Relaxed structures from a DFT study of the ligand transfer O* + TiF4 → O-TiF3* + F*, which hands F to a top Hf atom (originally bonded to 6 O) on bare monoclinic HfO2(-111)

They can include metastable forms and reference structures, such as a clean host or a free molecule. Learned potentials proposed many of the starting structures, and made any amorphous part.

A slab (F4Hf36O72Ti), relaxed in r2SCAN+rVV10 with the first 36 atoms held:
113
Lattice="11.8704 0 0 -4.9449 11.0328 0 0 0 25" pbc="T T F"
O 7.925 3.174 6
O 2.319 6.852 6
O -3.286 10.529 6
O 10.59 0.415 6.448
O 4.985 4.093 6.448
O -0.62 7.771 6.448
O 4.385 0.5 6.553
O -1.22 4.177 6.553
O 5.045 7.855 6.553
O 8.164 0.628 6.949
Hf 9.442 2.306 6.904
O 2.559 4.306 6.949
Hf 3.837 5.984 6.904
O -3.046 7.983 6.949
Hf -1.768 9.662 6.904
O 1.771 1.988 7.136
O 8.036 5.665 7.136
O 2.431 9.343 7.136
Hf 3.791 2.556 7.16
Hf -1.815 6.234 7.16
Hf 4.451 9.911 7.16
Hf 6.25 0.095 7.445
Hf 0.579 0.316 7.425
Hf 0.645 3.773 7.445
Hf 6.844 3.994 7.425
Hf 6.91 7.45 7.445
Hf 1.239 7.671 7.425
O 5.826 2.099 7.943
O 0.221 5.776 7.943
O 6.486 9.454 7.943
O -0.571 2.208 8.154
O 5.695 5.886 8.154
O 0.089 9.564 8.154
O 8.513 3.061 8.492
O 2.908 6.738 8.492
O -2.697 10.416 8.492
O 3.731 2.883 9.142
O -1.861 6.569 9.13
O 4.389 10.251 9.127
O 6.627 0.166 9.507
O 1.043 3.866 9.502
O 7.296 7.527 9.49
O 0.223 0.264 9.727
O 6.489 3.944 9.731
O 0.896 7.628 9.732
Hf -0.108 5.694 10.034
Hf 6.136 9.374 10.023
Hf 5.476 2.038 10.071
O -1.399 4.119 10.171
O 4.872 7.784 10.19
O 4.22 0.418 10.261
Hf -0.28 2.256 10.258
Hf 5.979 5.916 10.276
Hf 0.368 9.595 10.296
Hf 8.532 3.533 10.496
Hf 2.933 7.21 10.485
O -1.581 9.019 10.544
Hf -2.686 10.882 10.473
O 9.658 1.676 10.579
O 4.035 5.362 10.576
Hf 8.373 0.101 10.736
Hf -2.836 7.421 10.73
Hf 2.796 3.752 10.786
O 1.761 1.83 11.047
O 8.026 5.51 11.04
O 2.43 9.198 11.075
O 7.233 1.918 11.268
O 1.621 5.619 11.292
O -4.009 9.249 11.264
O -1.065 6.581 11.648
O 5.171 10.23 11.629
O 4.522 2.895 11.68
O -0.23 2.835 12.232
O 6.001 6.406 12.286
O 0.374 9.922 12.36
O 8.832 3.578 12.624
O 3.204 7.283 12.622
O -2.411 10.838 12.56
O 8.035 0.004 12.828
O -3.177 7.338 12.822
O 2.44 3.733 12.865
Hf 1.353 1.814 13.293
Hf 7.669 5.436 13.332
Hf 2.145 9.115 13.29
Hf -3.646 9.307 13.312
Hf 7.668 2.006 13.374
Hf 2.014 5.712 13.354
O 0.232 0.103 13.56
O 6.481 3.751 13.552
Hf -1.127 6.903 13.617
Hf 5.145 10.588 13.59
O 5.655 1.337 13.767
Hf 4.468 3.227 13.763
Hf -1.181 3.508 13.842
O 0.105 5.198 13.828
O 0.905 7.542 13.784
Hf -0.767 10.793 13.778
Hf 5.084 7.131 13.897
O 6.362 8.821 13.873
O 9.658 1.583 14.024
O 3.203 1.64 14.093
O -1.745 8.946 14.211
O 3.868 5.33 14.255
O -2.326 5.371 14.308
O 3.942 9.037 14.32
O 0.333 2.635 14.742
O 6.604 6.251 14.769
O 1.287 10.246 14.916
F 7.56 1.743 15.476
Ti 5.946 0.77 15.814
F 5.057 2.625 15.769
F 4.135 0.127 15.876
F 6.351 0.546 17.513

A slab (F4Hf36O72Ti), relaxed in r2SCAN+rVV10 with the first 36 atoms held:
113
Lattice="11.8704 0 0 -4.9449 11.0328 0 0 0 25" pbc="T T F"
O 7.925 3.174 6
O 2.319 6.852 6
O -3.286 10.529 6
O 10.59 0.415 6.448
O 4.985 4.093 6.448
O -0.62 7.771 6.448
O 4.385 0.5 6.553
O -1.22 4.177 6.553
O 5.045 7.855 6.553
O 8.164 0.628 6.949
Hf 9.442 2.306 6.904
O 2.559 4.306 6.949
Hf 3.837 5.984 6.904
O -3.046 7.983 6.949
Hf -1.768 9.662 6.904
O 1.771 1.988 7.136
O 8.036 5.665 7.136
O 2.431 9.343 7.136
Hf 3.791 2.556 7.16
Hf -1.815 6.234 7.16
Hf 4.451 9.911 7.16
Hf 6.25 0.095 7.445
Hf 0.579 0.316 7.425
Hf 0.645 3.773 7.445
Hf 6.844 3.994 7.425
Hf 6.91 7.45 7.445
Hf 1.239 7.671 7.425
O 5.826 2.099 7.943
O 0.221 5.776 7.943
O 6.486 9.454 7.943
O -0.571 2.208 8.154
O 5.695 5.886 8.154
O 0.089 9.564 8.154
O 8.513 3.061 8.492
O 2.908 6.738 8.492
O -2.697 10.416 8.492
O 3.743 2.9 9.127
O -1.868 6.584 9.136
O 4.399 10.272 9.123
O 6.641 0.186 9.499
O 1.033 3.859 9.496
O 7.302 7.535 9.499
O 0.225 0.27 9.732
O 6.494 3.945 9.731
O 0.889 7.624 9.737
Hf 5.489 2.018 10.032
Hf -0.125 5.711 10.031
Hf 6.146 9.385 10.056
O 4.211 0.431 10.186
O -1.394 4.109 10.173
O 4.87 7.781 10.16
Hf -0.297 2.245 10.277
Hf 5.986 5.93 10.266
Hf 0.382 9.608 10.279
Hf 8.534 3.552 10.485
Hf 2.936 7.226 10.499
Hf -2.675 10.853 10.478
O 9.655 1.682 10.613
O 4.043 5.354 10.574
O -1.551 9.023 10.578
Hf 2.78 3.784 10.718
Hf 8.39 0.068 10.754
Hf -2.848 7.451 10.769
O 1.78 1.83 11.018
O 8.028 5.528 11.046
O 2.418 9.2 11.053
O 7.229 1.933 11.284
O 1.612 5.596 11.277
O -3.971 9.276 11.276
O 4.516 2.884 11.638
O 5.103 10.165 11.625
O -1.095 6.545 11.663
O -0.198 2.833 12.294
O 6.009 6.438 12.265
O 0.428 10.129 12.284
O 8.872 3.606 12.595
O 3.226 7.233 12.604
O -2.346 10.946 12.606
O 2.426 3.669 12.81
O 8.061 0.032 12.875
O -3.181 7.404 12.864
Hf 1.526 1.706 13.138
O 0.124 0.215 13.16
Hf 7.607 2.033 13.328
Hf 7.665 5.519 13.339
Hf 2.005 5.666 13.331
Hf 2.087 9.135 13.337
Hf -3.6 9.43 13.426
Hf 4.48 3.244 13.605
O 6.499 3.825 13.565
Hf -1.123 6.923 13.624
O 0.891 7.452 13.599
Hf 5.125 10.595 13.655
Hf -1.273 3.514 13.8
O 6.362 8.861 13.784
O 5.723 1.507 13.895
Hf 5.069 7.191 13.854
Hf -0.499 10.821 13.901
O 0.134 5.095 13.959
O -1.621 8.926 14.144
O 9.487 1.733 14.217
O 3.874 5.271 14.202
O 3.276 1.701 14.269
O -2.327 5.357 14.295
O 3.923 9.004 14.303
O 6.587 6.311 14.763
O 1.024 9.949 14.774
O 0.357 2.349 14.863
F -3.512 10.636 15.236
F 5.857 10.834 15.673
Ti 0.272 1.097 16.144
F 1.669 1.217 17.21
F 10.979 1.844 17.238

A slab (F4Hf36O72Ti), relaxed in r2SCAN+rVV10 with the first 36 atoms held:
113
Lattice="11.8704 0 0 -4.9449 11.0328 0 0 0 25" pbc="T T F"
O 7.925 3.174 6
O 2.319 6.852 6
O -3.286 10.529 6
O 10.59 0.415 6.448
O 4.985 4.093 6.448
O -0.62 7.771 6.448
O 4.385 0.5 6.553
O -1.22 4.177 6.553
O 5.045 7.855 6.553
O 8.164 0.628 6.949
Hf 9.442 2.306 6.904
O 2.559 4.306 6.949
Hf 3.837 5.984 6.904
O -3.046 7.983 6.949
Hf -1.768 9.662 6.904
O 1.771 1.988 7.136
O 8.036 5.665 7.136
O 2.431 9.343 7.136
Hf 3.791 2.556 7.16
Hf -1.815 6.234 7.16
Hf 4.451 9.911 7.16
Hf 6.25 0.095 7.445
Hf 0.579 0.316 7.425
Hf 0.645 3.773 7.445
Hf 6.844 3.994 7.425
Hf 6.91 7.45 7.445
Hf 1.239 7.671 7.425
O 5.826 2.099 7.943
O 0.221 5.776 7.943
O 6.486 9.454 7.943
O -0.571 2.208 8.154
O 5.695 5.886 8.154
O 0.089 9.564 8.154
O 8.513 3.061 8.492
O 2.908 6.738 8.492
O -2.697 10.416 8.492
O 3.737 2.891 9.133
O -1.862 6.569 9.124
O 4.393 10.264 9.128
O 6.645 0.189 9.503
O 1.032 3.858 9.499
O 7.294 7.529 9.493
O 0.226 0.277 9.733
O 6.491 3.933 9.736
O 0.89 7.622 9.733
Hf 5.491 2.021 10.038
Hf -0.113 5.703 10.03
Hf 6.133 9.389 10.039
O 4.216 0.432 10.182
O -1.397 4.113 10.2
O 4.872 7.78 10.174
Hf -0.291 2.252 10.299
Hf 5.979 5.917 10.266
Hf 0.381 9.603 10.274
Hf 8.536 3.532 10.498
Hf 2.937 7.22 10.498
Hf -2.669 10.893 10.483
O 9.646 1.678 10.603
O 4.038 5.345 10.571
O -1.558 9.03 10.576
Hf 2.77 3.762 10.739
Hf -2.837 7.438 10.717
Hf 8.388 0.069 10.767
O 1.764 1.837 11.05
O 8.031 5.507 11.035
O 2.421 9.197 11.054
O -3.974 9.283 11.234
O 7.223 1.922 11.312
O 1.616 5.592 11.277
O -1.08 6.57 11.635
O 5.145 10.201 11.637
O 4.506 2.875 11.65
O -0.221 2.789 12.303
O 5.999 6.406 12.268
O 0.409 10.105 12.278
O 3.226 7.231 12.602
O -2.359 10.949 12.606
O 8.846 3.573 12.653
O 2.417 3.677 12.839
O -3.189 7.391 12.782
O 8.054 0.012 12.878
Hf 1.418 1.74 13.261
Hf 7.65 5.49 13.323
Hf 2.014 5.684 13.325
Hf 2.074 9.142 13.347
Hf -3.613 9.364 13.283
O 0.207 0.108 13.358
Hf 7.603 2.007 13.365
Hf 4.454 3.228 13.619
O 6.481 3.796 13.597
Hf -1.139 6.974 13.59
O 0.887 7.472 13.602
Hf 5.129 10.538 13.679
O 6.371 8.809 13.792
O 5.694 1.488 13.864
Hf -1.257 3.629 13.858
O 0.118 5.149 13.897
Hf 5.066 7.151 13.869
Hf -0.524 10.838 13.874
O 3.872 5.274 14.215
O -2.343 5.47 14.226
O -1.733 8.969 14.19
O 9.507 1.609 14.272
O 3.24 1.69 14.313
O 3.92 8.98 14.315
O 0.169 2.338 14.821
O 6.589 6.28 14.76
O 0.983 9.948 14.766
F 5.872 10.867 15.677
F 10.197 3.543 15.935
Ti 10.742 1.687 16.147
F 9.198 1.472 17.009
F -0.005 1.633 17.493

A slab (F4Hf36O72Ti), relaxed in r2SCAN+rVV10 with the first 36 atoms held:
113
Lattice="11.8704 0 0 -4.9449 11.0328 0 0 0 25" pbc="T T F"
O 7.925 3.174 6
O 2.319 6.852 6
O -3.286 10.529 6
O 10.59 0.415 6.448
O 4.985 4.093 6.448
O -0.62 7.771 6.448
O 4.385 0.5 6.553
O -1.22 4.177 6.553
O 5.045 7.855 6.553
O 8.164 0.628 6.949
Hf 9.442 2.306 6.904
O 2.559 4.306 6.949
Hf 3.837 5.984 6.904
O -3.046 7.983 6.949
Hf -1.768 9.662 6.904
O 1.771 1.988 7.136
O 8.036 5.665 7.136
O 2.431 9.343 7.136
Hf 3.791 2.556 7.16
Hf -1.815 6.234 7.16
Hf 4.451 9.911 7.16
Hf 6.25 0.095 7.445
Hf 0.579 0.316 7.425
Hf 0.645 3.773 7.445
Hf 6.844 3.994 7.425
Hf 6.91 7.45 7.445
Hf 1.239 7.671 7.425
O 5.826 2.099 7.943
O 0.221 5.776 7.943
O 6.486 9.454 7.943
O -0.571 2.208 8.154
O 5.695 5.886 8.154
O 0.089 9.564 8.154
O 8.513 3.061 8.492
O 2.908 6.738 8.492
O -2.697 10.416 8.492
O 3.733 2.917 9.12
O -1.858 6.574 9.131
O 4.396 10.265 9.133
O 6.643 0.171 9.496
O 1.034 3.861 9.504
O 7.3 7.548 9.492
O 0.233 0.286 9.736
O 6.478 3.942 9.729
O 0.896 7.625 9.734
Hf 5.494 2.019 10.03
Hf -0.104 5.703 10.04
Hf 6.138 9.388 10.025
O 4.213 0.423 10.148
O -1.382 4.107 10.213
O 4.862 7.792 10.162
Hf -0.305 2.268 10.329
Hf 5.988 5.929 10.272
Hf 0.379 9.601 10.27
Hf 8.514 3.532 10.479
Hf 2.931 7.217 10.509
Hf -2.666 10.893 10.467
O 9.651 1.67 10.577
O 4.057 5.355 10.62
O -1.561 9.033 10.585
Hf 2.766 3.785 10.731
Hf -2.841 7.438 10.73
Hf 8.365 0.095 10.765
O 8.045 5.519 11.012
O 1.751 1.849 11.065
O 2.43 9.194 11.063
O 7.225 1.911 11.267
O 1.613 5.603 11.309
O -3.984 9.303 11.266
O 4.423 2.787 11.6
O -1.064 6.57 11.646
O 5.186 10.238 11.644
O 6.099 6.575 12.226
O 0.43 10.135 12.274
O -0.241 2.729 12.419
O 8.894 3.547 12.536
O 3.235 7.262 12.639
O -2.351 10.953 12.587
O 2.435 3.707 12.85
O -3.163 7.404 12.803
O 8.041 0.031 12.863
O 6.413 3.846 13.117
Hf 1.528 1.731 13.222
Hf 7.663 5.457 13.304
Hf 2.105 9.148 13.336
Hf -3.573 9.382 13.312
Hf 7.613 2.051 13.409
Hf 2.101 5.694 13.421
Hf 4.508 3.261 13.533
Hf -1.135 6.977 13.589
O 0.889 7.439 13.595
Hf 5.172 10.576 13.606
O 0.286 0.165 13.658
Hf 5.132 7.186 13.834
O 5.746 1.545 13.933
Hf -1.485 3.447 13.901
O 6.429 8.865 13.896
Hf -0.479 10.861 13.877
O 4.077 5.28 14.017
O 9.671 1.509 14.125
O 0.11 5.067 14.141
O -2.31 5.436 14.137
O -1.699 8.983 14.194
O 3.313 1.67 14.272
O 3.964 9.04 14.303
O 6.606 6.239 14.738
O 1.012 9.952 14.766
F 8.181 3.336 14.926
O 0.762 2.646 14.98
F 2.087 5.345 15.57
Ti 0.618 4.139 15.846
F -1.246 3.88 16.013
F 0.969 4.028 17.583

A slab (F4Hf36O72Ti), relaxed in r2SCAN+rVV10 with the first 36 atoms held:
113
Lattice="11.8704 0 0 -4.9449 11.0328 0 0 0 25" pbc="T T F"
O 7.925 3.174 6
O 2.319 6.852 6
O -3.286 10.529 6
O 10.59 0.415 6.448
O 4.985 4.093 6.448
O -0.62 7.771 6.448
O 4.385 0.5 6.553
O -1.22 4.177 6.553
O 5.045 7.855 6.553
O 8.164 0.628 6.949
Hf 9.442 2.306 6.904
O 2.559 4.306 6.949
Hf 3.837 5.984 6.904
O -3.046 7.983 6.949
Hf -1.768 9.662 6.904
O 1.771 1.988 7.136
O 8.036 5.665 7.136
O 2.431 9.343 7.136
Hf 3.791 2.556 7.16
Hf -1.815 6.234 7.16
Hf 4.451 9.911 7.16
Hf 6.25 0.095 7.445
Hf 0.579 0.316 7.425
Hf 0.645 3.773 7.445
Hf 6.844 3.994 7.425
Hf 6.91 7.45 7.445
Hf 1.239 7.671 7.425
O 5.826 2.099 7.943
O 0.221 5.776 7.943
O 6.486 9.454 7.943
O -0.571 2.208 8.154
O 5.695 5.886 8.154
O 0.089 9.564 8.154
O 8.513 3.061 8.492
O 2.908 6.738 8.492
O -2.697 10.416 8.492
O 3.746 2.893 9.124
O -1.877 6.56 9.133
O 4.394 10.249 9.129
O 6.638 0.18 9.499
O 1.028 3.859 9.5
O 7.3 7.539 9.501
O 0.225 0.269 9.745
O 6.494 3.939 9.735
O 0.882 7.616 9.728
Hf 5.49 2.016 10.031
Hf -0.123 5.708 10.03
Hf 6.148 9.386 10.054
O 4.214 0.426 10.206
O -1.385 4.103 10.233
O 4.876 7.785 10.194
Hf -0.303 2.253 10.321
Hf 5.989 5.923 10.268
Hf 0.378 9.595 10.272
Hf 8.538 3.538 10.503
Hf 2.935 7.217 10.498
Hf -2.676 10.847 10.471
O 9.636 1.676 10.579
O 4.045 5.349 10.555
O -1.57 9.021 10.552
Hf 8.384 0.063 10.748
Hf 2.785 3.784 10.705
Hf -2.852 7.444 10.76
O 1.803 1.826 10.993
O 8.03 5.517 11.044
O 2.413 9.182 11.035
O 7.23 1.921 11.28
O 1.614 5.59 11.273
O -3.991 9.286 11.303
O 4.522 2.887 11.634
O -1.087 6.574 11.638
O 5.16 10.235 11.643
O 5.991 6.386 12.273
O 0.382 10.056 12.283
O -0.22 2.651 12.359
O 3.214 7.215 12.602
O -2.426 10.927 12.618
O 8.838 3.593 12.653
O 2.431 3.656 12.796
O -3.205 7.384 12.835
O 3.036 10.989 12.831
Hf 1.534 1.741 13.108
Hf 7.605 1.989 13.316
Hf 7.658 5.477 13.336
Hf 2 5.647 13.332
Hf 2.053 9.097 13.335
Hf -3.589 9.355 13.438
Hf 4.487 3.22 13.606
O 6.488 3.783 13.608
Hf -1.126 6.901 13.602
O 0.891 7.414 13.646
O 0.178 0.182 13.654
Hf 5.031 10.545 13.66
O 6.344 8.825 13.796
O 5.706 1.46 13.852
O 0.117 5.053 13.883
Hf 5.067 7.148 13.866
Hf -0.51 10.801 13.892
Hf -1.321 3.531 13.991
O 9.485 1.549 14.057
O -1.632 8.892 14.123
O 3.864 5.245 14.207
O 3.279 1.676 14.269
O -2.349 5.418 14.258
O 3.882 8.971 14.316
O 6.579 6.278 14.767
O 0.996 9.932 14.774
O 0.535 2.314 14.918
F -3.346 10.41 15.465
Ti 0.285 0.752 15.698
F 5.594 10.868 15.788
F 10.205 3.349 15.882
F 0.672 0.979 17.397

A slab (F4Hf36O72Ti), relaxed in r2SCAN+rVV10 with the first 36 atoms held:
113
Lattice="11.8704 0 0 -4.9449 11.0328 0 0 0 25" pbc="T T F"
O 7.925 3.174 6
O 2.319 6.852 6
O -3.286 10.529 6
O 10.59 0.415 6.448
O 4.985 4.093 6.448
O -0.62 7.771 6.448
O 4.385 0.5 6.553
O -1.22 4.177 6.553
O 5.045 7.855 6.553
O 8.164 0.628 6.949
Hf 9.442 2.306 6.904
O 2.559 4.306 6.949
Hf 3.837 5.984 6.904
O -3.046 7.983 6.949
Hf -1.768 9.662 6.904
O 1.771 1.988 7.136
O 8.036 5.665 7.136
O 2.431 9.343 7.136
Hf 3.791 2.556 7.16
Hf -1.815 6.234 7.16
Hf 4.451 9.911 7.16
Hf 6.25 0.095 7.445
Hf 0.579 0.316 7.425
Hf 0.645 3.773 7.445
Hf 6.844 3.994 7.425
Hf 6.91 7.45 7.445
Hf 1.239 7.671 7.425
O 5.826 2.099 7.943
O 0.221 5.776 7.943
O 6.486 9.454 7.943
O -0.571 2.208 8.154
O 5.695 5.886 8.154
O 0.089 9.564 8.154
O 8.513 3.061 8.492
O 2.908 6.738 8.492
O -2.697 10.416 8.492
O 3.738 2.906 9.121
O -1.872 6.58 9.137
O 4.394 10.253 9.132
O 6.643 0.175 9.494
O 1.027 3.864 9.498
O 7.3 7.531 9.501
O 0.231 0.26 9.735
O 6.485 3.942 9.728
O 0.893 7.619 9.738
Hf 5.5 2.016 10.045
Hf 6.152 9.381 10.035
Hf -0.142 5.707 10.052
O 4.211 0.428 10.17
O -1.39 4.097 10.215
Hf 5.961 5.92 10.248
O 4.873 7.784 10.208
Hf -0.278 2.241 10.271
Hf 0.389 9.604 10.265
Hf 8.535 3.482 10.484
Hf 2.926 7.214 10.493
Hf -2.669 10.884 10.5
O 9.656 1.672 10.562
O 4.029 5.348 10.568
O -1.548 9.031 10.58
Hf 2.761 3.751 10.725
Hf 8.36 0.102 10.773
Hf -2.811 7.458 10.767
O 1.766 1.839 11.03
O 8.028 5.502 11.012
O 2.448 9.188 11.054
O 7.237 1.93 11.27
O 1.604 5.6 11.302
O -3.975 9.258 11.298
O 4.456 2.841 11.619
O 5.18 10.275 11.617
O -1.101 6.554 11.665
O 0.465 10.165 12.236
O -0.225 2.692 12.299
O 5.989 6.363 12.286
O 8.865 3.613 12.645
O 3.251 7.216 12.621
O -2.412 10.947 12.609
O 2.418 3.687 12.84
O 8.045 0.026 12.878
O -3.163 7.313 12.885
Hf 7.686 5.345 13.094
Hf 1.455 1.727 13.316
O 6.384 3.872 13.35
Hf 1.968 5.663 13.346
Hf 2.086 9.194 13.34
Hf -3.582 9.337 13.409
Hf 7.647 2.051 13.525
Hf 4.452 3.228 13.579
O 0.903 7.486 13.565
O 6.303 8.734 13.636
Hf 5.159 10.539 13.584
O 0.258 0.048 13.715
Hf -1.072 6.992 13.696
O 5.694 1.532 13.803
Hf 4.999 7.165 13.808
Hf -0.503 10.876 13.818
Hf -1.129 3.336 13.924
O 0.006 5.169 13.902
O -1.56 9.02 13.974
O 9.703 1.506 14.069
O 3.873 5.306 14.243
O 3.276 1.673 14.309
O 3.934 8.995 14.325
O 9.226 5.377 14.537
O 1.009 9.997 14.745
O 0.416 2.567 14.785
O 6.786 6.312 14.84
F 7.835 2.811 15.314
F -3.7 8.465 15.46
Ti 8.375 6.575 15.718
F -1.572 7.123 15.78
F 8.137 6.026 17.359

A slab (F4Hf36O72Ti), relaxed in r2SCAN+rVV10 with the first 36 atoms held:
113
Lattice="11.8704 0 0 -4.9449 11.0328 0 0 0 25" pbc="T T F"
O 7.925 3.174 6
O 2.319 6.852 6
O -3.286 10.529 6
O 10.59 0.415 6.448
O 4.985 4.093 6.448
O -0.62 7.771 6.448
O 4.385 0.5 6.553
O -1.22 4.177 6.553
O 5.045 7.855 6.553
O 8.164 0.628 6.949
Hf 9.442 2.306 6.904
O 2.559 4.306 6.949
Hf 3.837 5.984 6.904
O -3.046 7.983 6.949
Hf -1.768 9.662 6.904
O 1.771 1.988 7.136
O 8.036 5.665 7.136
O 2.431 9.343 7.136
Hf 3.791 2.556 7.16
Hf -1.815 6.234 7.16
Hf 4.451 9.911 7.16
Hf 6.25 0.095 7.445
Hf 0.579 0.316 7.425
Hf 0.645 3.773 7.445
Hf 6.844 3.994 7.425
Hf 6.91 7.45 7.445
Hf 1.239 7.671 7.425
O 5.826 2.099 7.943
O 0.221 5.776 7.943
O 6.486 9.454 7.943
O -0.571 2.208 8.154
O 5.695 5.886 8.154
O 0.089 9.564 8.154
O 8.513 3.061 8.492
O 2.908 6.738 8.492
O -2.697 10.416 8.492
O 3.746 2.893 9.124
O -1.877 6.56 9.133
O 4.394 10.248 9.129
O 6.638 0.18 9.499
O 1.028 3.859 9.5
O 7.3 7.539 9.501
O 0.225 0.268 9.745
O 6.494 3.939 9.735
O 0.881 7.615 9.728
Hf 5.49 2.016 10.031
Hf -0.123 5.708 10.03
Hf 6.148 9.386 10.054
O 4.214 0.426 10.206
O -1.385 4.103 10.233
O 4.876 7.785 10.194
Hf -0.303 2.253 10.321
Hf 5.989 5.923 10.268
Hf 0.378 9.595 10.272
Hf 8.538 3.538 10.503
Hf 2.935 7.217 10.498
Hf -2.676 10.847 10.471
O 9.636 1.676 10.579
O 4.045 5.349 10.555
O -1.57 9.021 10.552
Hf 8.384 0.063 10.748
Hf 2.785 3.784 10.705
Hf -2.852 7.444 10.76
O 1.803 1.826 10.993
O 8.03 5.516 11.044
O 2.413 9.182 11.035
O 7.23 1.921 11.28
O 1.614 5.59 11.273
O -3.991 9.286 11.303
O 4.522 2.888 11.634
O -1.087 6.575 11.638
O 5.16 10.235 11.643
O 5.99 6.385 12.274
O 0.382 10.056 12.283
O -0.22 2.651 12.358
O 3.214 7.215 12.602
O -2.426 10.927 12.618
O 8.838 3.593 12.653
O 2.431 3.656 12.796
O -3.205 7.384 12.834
O 3.036 10.989 12.831
Hf 1.534 1.741 13.108
Hf 7.605 1.989 13.316
Hf 7.657 5.477 13.336
Hf 2 5.647 13.332
Hf 2.052 9.097 13.336
Hf -3.589 9.355 13.438
Hf 4.487 3.22 13.606
O 6.488 3.783 13.609
Hf -1.126 6.901 13.602
O 0.891 7.414 13.645
O 0.178 0.181 13.654
Hf 5.031 10.544 13.66
O 6.344 8.825 13.795
O 5.706 1.459 13.851
O 0.117 5.053 13.882
Hf 5.066 7.148 13.866
Hf -0.51 10.801 13.892
Hf -1.321 3.531 13.991
O 9.484 1.549 14.057
O -1.633 8.891 14.123
O 3.864 5.245 14.207
O 3.279 1.676 14.269
O -2.349 5.418 14.258
O 3.882 8.97 14.316
O 6.579 6.278 14.767
O 0.996 9.932 14.774
O 0.535 2.314 14.918
F -3.346 10.411 15.465
Ti 0.285 0.752 15.699
F 5.594 10.868 15.788
F 10.204 3.349 15.882
F 0.67 0.979 17.397
